Relaxed structures: CdI2 on HfSeS

In the stack, the two sheets are strained by up to about 3% to share a cell.

The stack (Cd3Hf4I6S4Se4), relaxed in r2SCAN+rVV10:
21
Lattice="7.3716 0 0 -3.6858 6.384 0 0 0 24.0094" pbc="T T F"
Se 1.843 1.065 7
Se 5.528 1.064 7
Se 0 4.256 7
Se 3.686 4.256 7
Hf 0 0 8.606
Hf 3.686 0 8.606
Hf -1.843 3.192 8.606
Hf 1.843 3.192 8.606
S -0.002 2.128 9.995
S 3.687 2.128 9.999
S -1.842 5.323 9.988
S 1.844 5.317 9.993
I 5.224 0.174 13.557
I 1.541 2.298 13.555
I -2.149 4.422 13.56
Cd 0.31 0.17 15.283
Cd 3.996 2.298 15.282
Cd 0.31 4.426 15.284
I 2.767 0.17 17.008
I -0.918 2.298 17.009
I 2.767 4.426 17.008
